Relaxed structures: Fm-3m Mg2Si(110) on R-3m CaCN2(01-12)

2 cells of Mg2Si(110) on 3 of CaCN2(01-12), with [001] along [20-2-1]; the film is strained by +4.2% and +0.5% in the plane and −0.9% along its normal. The learned potential PET-MAD placed the film on the substrate, for up to three pairs of terminations. DFT then relaxed up to 6 Å on each side of the interface, with the rest of the substrate held and the rest of the film rigid, and the same atoms of each slab alone.

The strained slab of Fm-3m Mg2Si(110) alone (40 Mg and 20 Si atoms), relaxed in r2SCAN+rVV10:
60
Lattice="3.6669 5.3789 0 -7.3338 5.3789 0 0 0 33.6" pbc="T T F"
Si 2.069 4.35 6.849
Si -1.596 7.038 6.849
Mg -0.608 4.495 6.967
Mg 1.076 6.889 6.965
Mg -4.273 7.185 6.967
Mg -2.591 9.577 6.968
Si -1.598 3.005 9.01
Si -5.265 5.694 9.011
Mg 1.164 3.024 9.053
Mg -2.503 5.714 9.053
Mg 2.977 5.675 9.054
Mg -0.69 8.365 9.053
Si 2.07 4.349 11.296
Mg -0.675 4.369 11.263
Si -1.596 7.038 11.295
Mg 1.148 7.02 11.262
Mg -4.342 7.059 11.263
Mg -2.519 9.71 11.262
Si -1.598 3.004 13.464
Mg 1.152 3 13.465
Si -5.265 5.693 13.464
Mg -2.514 5.689 13.465
Mg 2.983 5.699 13.464
Mg -0.684 8.388 13.464
Si 2.069 4.348 15.68
Mg -0.684 4.354 15.68
Mg -4.35 7.044 15.68
Si -1.598 7.038 15.68
Mg 1.152 7.034 15.681
Mg -2.514 9.723 15.681
Si -1.598 3.004 17.896
Mg 1.152 3 17.897
Si -5.265 5.693 17.896
Mg -2.514 5.689 17.897
Mg 2.983 5.699 17.896
Mg -0.684 8.388 17.896
Si 2.069 4.348 20.112
Mg -0.684 4.354 20.111
Mg -4.35 7.044 20.111
Si -1.598 7.038 20.112
Mg 1.152 7.034 20.113
Mg -2.514 9.723 20.113
Si -1.598 3.004 22.328
Mg 1.152 3 22.328
Si -5.265 5.693 22.328
Mg -2.514 5.689 22.328
Mg 2.983 5.699 22.327
Mg -0.684 8.388 22.327
Mg -0.691 4.332 24.551
Si 2.068 4.35 24.592
Mg -4.358 7.022 24.551
Si -1.599 7.04 24.592
Mg 1.161 7.054 24.552
Mg -2.506 9.743 24.552
Mg -0.609 0.458 26.637
Mg 1.074 2.853 26.637
Mg -4.276 3.148 26.637
Mg -2.593 5.542 26.637
Si -1.6 3.001 26.751
Si -5.267 5.691 26.751
